Relaxed structures from a DFT study of an ordered monolayer of the thiol C11H24OS (R-SH → RS* + H*, R = 11-hydroxyundecyl, H* on a surface anion) on bare monoclinic HfO2(001)

They can include metastable forms, forms that only their symmetry keeps from distorting, and reference structures, such as a clean host or a free molecule. Many lattices were held, and may come from another functional. Learned potentials proposed many of the starting structures, and made any amorphous part.

A slab (11 C, 24 H, 8 Hf, 17 O and 1 S atoms), relaxed in rev-vdW-DF2 with the first 6 atoms held:
61
Lattice="5.0895 0 0 0 5.1842 0 0 0 48" pbc="T T F"
O 4.043 3.686 1
O 1.29 1.035 1.263
Hf 2.806 4.949 1.895
Hf 0.106 2.399 2.099
O 1.55 3.67 2.667
O 3.633 1.3 2.998
O 3.939 3.971 3.57
O 0.852 1.625 4.023
Hf 2.481 2.813 4.461
Hf 4.742 0.22 4.832
O 1.272 4.221 5.245
O 3.164 1.299 5.753
O 3.617 3.829 6.151
O 0.396 0.916 6.733
Hf 2.079 4.961 7.078
Hf 4.299 2.366 7.497
O 0.895 3.5 7.837
O 2.768 1.251 8.405
O 3.214 3.912 8.775
O 5.057 1.735 9.433
Hf 1.601 2.895 9.753
Hf 3.941 0.157 10.036
O 0.523 4.369 10.432
O 2.454 1.376 10.946
H 2.328 1.311 11.912
H 4.698 2.307 11.897
S 3.038 4.052 12.101
C 4.386 2.976 12.72
H 0.163 3.62 12.941
H 0.509 0.72 13.553
H 3.177 1.455 13.717
C 4.015 2.143 13.94
C 0.129 1.322 14.405
H 0.95 2.009 14.687
H 3.664 2.801 14.756
H 1.519 4.271 15.209
H 4.133 4.848 15.264
C 4.915 0.383 15.57
C 1.064 4.818 16.059
H 1.827 0.368 16.384
H 4.482 0.962 16.41
H 2.533 2.616 16.91
H 0.051 3.084 16.871
C 0.78 3.847 17.204
C 2.035 3.16 17.737
H 0.283 4.392 18.032
H 2.76 3.929 18.069
H 1.059 1.404 18.542
H 3.562 1.027 18.602
C 1.762 2.188 18.885
C 3.03 1.535 19.431
H 1.245 2.721 19.707
H 3.712 2.322 19.803
H 4.609 4.643 20.235
H 2.091 4.913 20.185
C 2.757 0.531 20.55
C 4.031 5.082 21.075
H 2.234 1.032 21.385
H 4.67 0.667 21.552
O 3.675 4.059 22.023
H 4.488 3.749 22.464

A slab (11 C, 24 H, 8 Hf, 17 O and 1 S atoms), relaxed in rev-vdW-DF2 with the first 6 atoms held:
61
Lattice="5.0895 0 0 0 5.1842 0 0 0 48" pbc="T T F"
O 4.043 3.686 1
O 1.29 1.035 1.263
Hf 2.806 4.949 1.895
Hf 0.106 2.399 2.099
O 1.55 3.67 2.667
O 3.633 1.3 2.998
O 3.94 3.97 3.573
O 0.849 1.632 4.026
Hf 2.48 2.816 4.461
Hf 4.744 0.221 4.83
O 1.28 4.236 5.233
O 3.161 1.299 5.762
O 3.613 3.825 6.158
O 0.39 0.911 6.728
Hf 2.08 4.964 7.079
Hf 4.282 2.351 7.495
O 0.9 3.478 7.787
O 2.752 1.245 8.419
O 3.227 3.922 8.811
O 5.089 1.686 9.401
Hf 1.585 2.871 9.68
Hf 3.949 0.174 10.11
O 0.572 4.365 10.412
O 2.7 1.675 10.99
H 3.007 2.232 11.763
H 1.323 0.201 12.391
S 3.452 4.256 12.356
C 1.953 4.936 13.168
H 1.392 4.08 13.577
H 2.934 1.554 13.885
H 0.453 1.914 13.969
C 2.262 0.761 14.267
C 0.973 1.393 14.799
H 2.814 0.268 15.09
H 0.28 0.594 15.127
H 1.905 3.166 15.63
H 4.492 3.528 15.612
C 1.201 2.374 15.949
C 4.996 3.012 16.454
H 1.702 1.848 16.786
H 4.299 2.214 16.778
H 0.8 4.806 17.276
H 3.39 5.121 17.331
C 0.125 3.992 17.605
C 3.919 4.592 18.148
H 0.66 3.474 18.426
H 3.24 3.775 18.462
H 4.818 1.182 19.003
H 2.325 1.504 18.977
C 4.13 0.373 19.316
C 2.824 0.986 19.821
H 2.13 0.181 20.128
H 4.641 5.031 20.147
H 1.225 3.091 20.475
H 3.72 2.764 20.676
C 3.003 1.974 20.976
C 1.685 2.623 21.373
H 0.979 1.861 21.743
H 3.444 1.47 21.857
H 2.596 4.126 22.275
O 1.8 3.584 22.429

A slab (11 C, 24 H, 8 Hf, 17 O and 1 S atoms), relaxed in rev-vdW-DF2 with the first 6 atoms held:
61
Lattice="5.0895 0 0 0 5.1842 0 0 0 48" pbc="T T F"
O 4.043 3.686 1
O 1.29 1.035 1.263
Hf 2.806 4.949 1.895
Hf 0.106 2.399 2.099
O 1.55 3.67 2.667
O 3.633 1.3 2.998
O 3.939 3.971 3.572
O 0.849 1.631 4.026
Hf 2.48 2.816 4.461
Hf 4.743 0.222 4.831
O 1.278 4.234 5.236
O 3.163 1.301 5.761
O 3.614 3.829 6.156
O 0.393 0.914 6.729
Hf 2.08 4.965 7.079
Hf 4.287 2.358 7.496
O 0.902 3.484 7.8
O 2.758 1.245 8.416
O 3.227 3.919 8.803
O 5.086 1.702 9.409
Hf 1.591 2.881 9.701
Hf 3.946 0.178 10.089
O 0.567 4.371 10.421
O 2.647 1.604 10.998
H 2.956 2.138 11.783
S 3.432 4.167 12.271
H 1.309 0.096 12.686
H 0.851 2.951 13.255
C 2.039 4.745 13.312
C 1.394 3.551 14.01
H 2.459 0.268 14.05
H 2.181 2.896 14.428
H 4.769 4.655 14.747
H 4.244 2.213 14.867
C 0.425 3.934 15.129
C 4.805 2.701 15.689
H 0.977 4.45 15.939
H 0.471 1.961 16.016
H 2.538 1.318 16.51
H 3.118 3.761 16.546
C 3.858 2.995 16.851
C 3.13 1.745 17.345
H 3.873 0.969 17.608
H 4.43 3.442 17.687
H 0.812 0.402 18.123
H 1.492 2.795 18.297
C 2.213 1.991 18.542
C 1.448 0.738 18.966
H 2.164 5.097 19.14
H 2.812 2.364 19.396
H 4.165 4.654 19.687
H 4.983 1.784 20.056
C 0.577 0.928 20.209
C 4.839 4.87 20.537
H 0.4 3.978 20.634
H 1.214 1.202 21.073
H 2.353 3.997 21.41
H 3.436 0.773 21.792
C 4.004 5.007 21.806
O 3.123 3.883 21.997
H 4.655 5.029 22.694

A slab (22 C, 48 H, 24 Hf, 50 O and 2 S atoms), relaxed in rev-vdW-DF2 with the first 18 atoms held:
146
Lattice="-10.179 5.1842 0 -5.0895 -5.1842 0 0 0 48" pbc="T T F"
O -11.226 -1.498 1
O -6.136 -1.498 1
O -11.226 3.686 1
O -13.978 1.035 1.263
O -8.889 1.035 1.263
O -3.799 1.035 1.263
Hf -12.462 -0.235 1.895
Hf -7.373 -0.235 1.895
Hf -2.283 -0.235 1.895
Hf -4.983 -2.785 2.099
Hf -10.072 2.399 2.099
Hf -4.983 2.399 2.099
O -8.629 -1.515 2.667
O -3.539 -1.515 2.667
O -8.629 3.67 2.667
O -6.546 -3.885 2.998
O -11.635 1.299 2.998
O -6.546 1.299 2.998
O -11.332 -1.207 3.568
O -6.246 -1.223 3.575
O -11.335 3.963 3.589
O -4.217 -3.594 4.002
O -9.318 1.606 4.008
O -4.223 1.609 3.994
Hf -7.707 -2.375 4.46
Hf -2.604 -2.397 4.47
Hf -7.693 2.802 4.46
Hf -5.422 -4.971 4.837
Hf -10.534 0.228 4.844
Hf -5.427 0.223 4.808
O -8.933 -0.989 5.285
O -3.837 -1.011 5.259
O -8.941 4.156 5.306
O -7 -3.896 5.726
O -6.995 1.278 5.711
O -12.11 1.28 5.762
O -11.65 -1.359 6.123
O -6.579 -1.363 6.17
O -1.485 -1.369 6.2
O -4.667 -4.224 6.709
O -9.75 1.004 6.727
O -4.64 0.957 6.654
Hf -3.04 -0.259 7.073
Hf -13.186 -0.25 7.094
Hf -8.087 -0.198 7.079
Hf -5.918 -2.838 7.466
Hf -5.783 2.403 7.487
Hf -10.933 2.41 7.58
O -4.275 -1.665 7.873
O -9.302 -1.544 7.937
O -9.367 3.638 8.013
O -7.444 -3.921 8.31
O -7.384 1.315 8.319
O -12.511 1.257 8.437
O -11.991 -1.283 8.676
O -1.938 -1.269 8.874
O -6.97 -1.231 8.89
O -5.01 1.671 9.333
O -5.121 -3.621 9.455
O -10.15 1.679 9.499
Hf -3.548 -2.377 9.708
Hf -8.34 2.601 9.688
Hf -8.669 -2.156 9.908
Hf -11.49 0.182 10.073
Hf -1.516 0.393 10.075
Hf -6.103 0.152 10.161
O -4.357 -0.862 10.57
O -10.028 -0.945 10.66
O -13.203 -0.83 10.84
O -7.817 -3.641 10.945
O -7.315 1.538 10.936
O -12.511 1.784 11.117
H -13.852 -0.598 11.552
H -12.023 2.425 11.709
S -7.096 -1.165 12.145
S -10.911 4.284 12.137
H -9.667 0.544 12.435
H -3.313 0.322 12.851
H -7.384 1.006 13.19
H -6.07 -3.939 13.251
H -9.772 -0.925 13.41
C -7.819 0.014 13.371
C -9.338 0.093 13.386
C -1.275 0.218 13.52
H -11.791 1.261 13.558
C -2.77 0.152 13.794
H -5.101 1.668 13.896
H -3.047 -0.859 14.143
H -7.45 -0.359 14.342
H -0.679 -0.091 14.395
H -7.857 -2.999 14.524
C -9.889 0.928 14.54
H -9.514 1.966 14.453
H -3.705 -2.948 14.594
C -11.419 0.944 14.551
H -11.798 -0.086 14.7
C -3.203 1.21 14.814
C -4.723 1.344 14.887
H -7.092 2.809 15.036
H -5.173 0.348 15.068
H -9.523 0.543 15.511
H -11.602 2.89 15.461
C -3.355 -3.251 15.601
H -5.758 -1.821 15.613
C -12.007 1.871 15.612
H -9.843 -1.867 15.784
H -13.948 0.921 15.772
H -2.801 0.971 15.818
C -5.2 2.321 15.962
C -6.72 2.449 16.017
H -9.089 3.842 16.124
H -7.168 1.446 16.151
H -3.468 -1.284 16.488
C -3.917 -2.284 16.643
C -5.438 -2.161 16.618
H -11.654 1.55 16.612
H -7.835 -0.75 16.657
H -5.897 -3.156 16.757
H -11.874 -0.804 17.001
H -4.82 1.997 16.95
H -0.908 -0.23 17.053
C -7.233 3.377 17.119
C -8.758 3.477 17.117
H -9.194 2.465 17.223
H -5.535 -0.197 17.526
H -3.593 -2.614 17.652
C -5.98 -1.2 17.677
C -7.505 -1.098 17.653
H -7.951 -2.094 17.81
C -0.674 -0.629 18.058
H -13.945 0.202 18.137
H -6.879 3.012 18.103
H -11.339 3.563 18.117
C -9.338 4.392 18.197
O -9.463 0.004 18.486
H -7.542 0.846 18.609
H -5.649 -1.538 18.68
H -3.159 -0.241 18.729
C -8.043 -0.139 18.698
O -2.672 0.599 18.83
H -5.869 -3.91 19.092
C -1.291 0.297 19.097
H -9.832 0.535 19.215
H -9.088 3.989 19.198
H -7.842 -0.533 19.713
H -1.176 -0.13 20.113

A slab (22 C, 48 H, 24 Hf, 50 O and 2 S atoms), relaxed in rev-vdW-DF2 with the first 18 atoms held:
146
Lattice="-10.179 5.1842 0 -5.0895 -5.1842 0 0 0 48" pbc="T T F"
O -11.226 -1.498 1
O -6.136 -1.498 1
O -11.226 3.686 1
O -13.978 1.035 1.263
O -8.889 1.035 1.263
O -3.799 1.035 1.263
Hf -12.462 -0.235 1.895
Hf -7.373 -0.235 1.895
Hf -2.283 -0.235 1.895
Hf -4.983 -2.785 2.099
Hf -10.072 2.399 2.099
Hf -4.983 2.399 2.099
O -8.629 -1.515 2.667
O -3.539 -1.515 2.667
O -8.629 3.67 2.667
O -6.546 -3.885 2.998
O -11.635 1.299 2.998
O -6.546 1.299 2.998
O -11.333 -1.216 3.584
O -6.242 -1.205 3.56
O -11.332 3.954 3.58
O -4.217 -3.576 4.003
O -9.315 1.592 4.014
O -4.237 1.619 4.006
Hf -7.695 -2.378 4.447
Hf -2.61 -2.377 4.472
Hf -7.689 2.781 4.465
Hf -5.407 -4.977 4.806
Hf -5.449 0.237 4.836
Hf -10.52 0.209 4.85
O -8.938 -1.019 5.308
O -3.827 -0.961 5.251
O -8.915 4.16 5.272
O -6.975 -3.91 5.671
O -12.106 1.273 5.763
O -7.041 1.274 5.763
O -6.562 -1.357 6.102
O -11.648 -1.374 6.174
O -1.496 -1.385 6.198
O -4.654 -4.268 6.677
O -4.679 1.001 6.708
O -9.782 0.937 6.75
Hf -2.99 -0.16 7.046
Hf -13.21 -0.286 7.087
Hf -8.087 -0.243 7.093
Hf -5.796 -2.782 7.43
Hf -11.035 2.316 7.524
Hf -5.828 2.444 7.59
O -4.186 -1.553 7.859
O -9.378 3.476 7.868
O -9.317 -1.563 8.016
O -7.438 -3.768 8.189
O -12.634 1.289 8.37
O -7.434 1.265 8.463
O -6.84 -1.259 8.674
O -12.075 -1.288 8.791
O -1.851 -1.169 8.979
O -5.058 -3.468 9.334
O -10.32 1.588 9.532
O -5.046 1.685 9.484
Hf -8.307 -2.625 9.675
Hf -8.619 2.714 9.652
Hf -3.605 -2.139 9.799
Hf -6.339 0.165 10.083
Hf -11.972 0.394 10.176
Hf -0.83 0.113 10.26
O -8.946 4.527 10.398
O -4.788 -0.854 10.699
O -7.393 -3.902 10.834
O -7.93 -0.952 10.92
O -7.412 1.741 11.112
O -12.886 1.825 11.07
H -8.671 -0.711 11.534
H -6.924 2.379 11.707
S -10.797 -0.971 11.989
H -3.204 -0.243 12.37
S -11.044 4.278 12.51
H -5.175 -1.484 13.211
C -2.549 -0.54 13.197
H -10.626 1.148 13.172
H -3.006 -2.64 13.383
C -10.807 0.112 13.503
H -12.955 0.236 13.626
H -2.436 0.341 13.846
C -3.159 -1.712 13.958
H -9.941 -0.217 14.104
C -4.664 -1.52 14.192
H -7.303 -2.574 14.28
C -12.102 0.012 14.294
H -7.21 3.03 14.282
H -5.068 -3.612 14.566
H -4.849 -0.541 14.676
H -2.643 -1.844 14.928
H -9.396 4.029 14.902
C -5.275 -2.633 15.041
C -12.347 -1.318 15.007
H -12.084 0.823 15.048
C -6.785 -2.498 15.258
H -4.271 1.587 15.459
H -7.017 -1.487 15.649
H -11.544 -1.501 15.748
C -8.627 3.878 15.684
H -1.938 0.624 15.864
H -8.848 1.725 15.88
H -4.769 -2.657 16.027
H -11.084 2.794 16.066
C -7.325 -3.555 16.222
H -13.783 -0.419 16.344
C -3.749 1.653 16.436
C -8.99 2.635 16.497
H -6.29 0.516 16.762
H -9.138 -2.559 16.875
H -3.939 -0.45 16.864
C -10.441 2.724 16.965
H -6.833 -3.441 17.204
H -12.986 1.824 17.173
C -4.198 0.512 17.348
H -10.801 0.612 17.338
H -8.309 2.532 17.364
H -10.59 3.68 17.503
C -5.687 0.506 17.692
C -10.958 1.586 17.844
H -5.768 -1.629 17.978
H -8.141 -0.812 17.978
H -4.866 -4.333 18.06
C -12.445 1.786 18.14
H -5.951 1.436 18.235
H -3.604 0.538 18.28
C -6.049 -0.718 18.534
H -2.406 -2.4 18.6
H -12.914 -0.28 18.635
H -10.382 1.543 18.789
C -7.518 -0.814 18.894
C -13.116 0.736 19.027
C -4.447 -4.202 19.075
H -4.622 -3.146 19.351
H -5.451 -0.72 19.464
H -7.826 0.046 19.518
O -7.716 -2.049 19.624
H -10.16 4.217 19.813
H -6.826 -3.906 19.881
H -8.648 -2.106 19.903
O -1.562 0.312 19.907
C -5.237 -5.082 20.033
H -12.687 0.773 20.046
H -4.906 -4.904 21.076

A slab (22 C, 48 H, 24 Hf, 50 O and 2 S atoms), relaxed in rev-vdW-DF2 with the first 18 atoms held:
146
Lattice="-10.179 5.1842 0 -5.0895 -5.1842 0 0 0 48" pbc="T T F"
O -11.226 -1.498 1
O -6.136 -1.498 1
O -11.226 3.686 1
O -13.978 1.035 1.263
O -8.889 1.035 1.263
O -3.799 1.035 1.263
Hf -12.462 -0.235 1.895
Hf -7.373 -0.235 1.895
Hf -2.283 -0.235 1.895
Hf -4.983 -2.785 2.099
Hf -10.072 2.399 2.099
Hf -4.983 2.399 2.099
O -8.629 -1.515 2.667
O -3.539 -1.515 2.667
O -8.629 3.67 2.667
O -6.546 -3.885 2.998
O -11.635 1.299 2.998
O -6.546 1.299 2.998
O -11.34 -1.216 3.597
O -6.25 -1.21 3.58
O -11.328 3.957 3.57
O -4.21 -3.591 3.991
O -9.308 1.592 3.995
O -4.231 1.617 4.003
Hf -7.716 -2.364 4.464
Hf -2.609 -2.378 4.46
Hf -7.699 2.791 4.476
Hf -5.422 -4.969 4.813
Hf -10.515 0.223 4.839
Hf -5.45 0.242 4.83
O -3.834 -0.97 5.244
O -8.95 -1.012 5.311
O -8.94 4.146 5.308
O -6.989 -3.881 5.727
O -12.08 1.296 5.744
O -7.013 1.294 5.737
O -11.657 -1.355 6.226
O -6.587 -1.334 6.16
O -1.479 -1.346 6.157
O -4.636 -4.211 6.644
O -9.711 1.009 6.694
O -4.656 0.998 6.705
Hf -13.196 -0.233 7.094
Hf -8.106 -0.224 7.13
Hf -3.035 -0.232 7.062
Hf -5.88 -2.821 7.424
Hf -10.927 2.395 7.494
Hf -5.824 2.394 7.585
O -4.257 -1.642 7.812
O -9.308 -1.583 8.022
O -9.403 3.687 8.021
O -7.419 -3.906 8.354
O -7.284 1.18 8.401
O -12.457 1.263 8.359
O -6.905 -1.36 8.837
O -1.941 -1.277 8.777
O -12.139 -1.24 8.892
O -5.014 -3.635 9.27
O -10.088 1.638 9.369
O -5.006 1.657 9.482
Hf -3.494 -2.39 9.691
Hf -8.408 -2.482 9.867
Hf -8.674 2.996 9.908
Hf -1.169 0.199 9.977
Hf -6.163 0.1 10.055
Hf -11.437 0.336 10.072
O -4.517 -0.945 10.527
O -9.686 -0.899 10.606
O -9.997 4.168 10.775
O -7.636 1.418 10.903
O -12.55 1.723 10.941
O -7.524 -3.909 10.982
H -9.55 -0.849 11.579
H -7.546 1.553 11.869
S -12.265 -1.189 12.011
S -7.222 -1.107 12.091
H -5.366 -2.644 12.198
C -5.943 -2.083 12.949
H -4.672 -0.34 13.128
H -12.877 0.812 13.179
H -14.173 -0.412 13.266
C -13.085 -0.253 13.349
H -3.251 -2.327 13.374
H -6.463 -2.814 13.59
C -5.017 -1.175 13.764
H -10.554 -1.082 13.919
C -3.805 -1.96 14.259
H -5.577 -0.735 14.61
H -11.284 2.821 14.586
C -12.533 -0.746 14.692
H -2.467 -0.289 14.652
H -4.152 -2.864 14.8
C -11.011 -0.632 14.818
H -10.71 0.432 14.817
H -7.735 3.38 14.831
H -8.614 -1.935 15.024
C -2.828 -1.203 15.163
H -13.029 -0.176 15.502
C -11.832 3.067 15.519
H -8.461 -0.429 15.935
H -12.248 2.106 15.882
H -9.273 2.215 15.939
C -8.898 -1.446 15.977
C -10.424 -1.345 16.036
H -6.504 -2.869 16.108
H -3.343 -0.869 16.085
H -5.758 2.817 16.09
H -10.329 4.486 16.206
C -10.835 3.568 16.563
C -9.801 2.483 16.876
C -6.765 -2.341 17.048
H -6.323 -1.328 16.962
H -10.732 -0.837 16.971
C -8.286 -2.22 17.144
H -4.341 -3.658 17.152
H -8.727 -3.235 17.184
H -7.305 1.42 17.204
H -10.337 1.564 17.183
H -11.374 3.851 17.489
H -8.213 3.739 17.652
C -8.767 2.828 17.944
H -4.181 -2.138 18.046
C -4.601 -3.161 18.109
H -8.558 -1.738 18.103
H -12.38 0.724 18.107
C -6.124 -3.073 18.226
C -7.775 1.684 18.172
H -6.549 -4.092 18.303
H -5.229 0.62 18.364
H -8.329 0.779 18.492
H -6.129 2.908 18.876
H -9.275 3.072 18.897
C -12.617 1.171 19.096
H -12.164 2.183 19.122
H -6.393 -2.562 19.17
C -6.678 2.002 19.188
C -3.943 -3.915 19.264
H -14.537 0.249 19.332
C -5.686 0.856 19.34
H -6.204 -0.06 19.69
H -11.117 0.348 20.092
H -4.167 -3.415 20.223
O -12.09 0.352 20.153
O -4.579 1.172 20.2
H -7.132 2.238 20.17
H -4.929 1.362 21.09
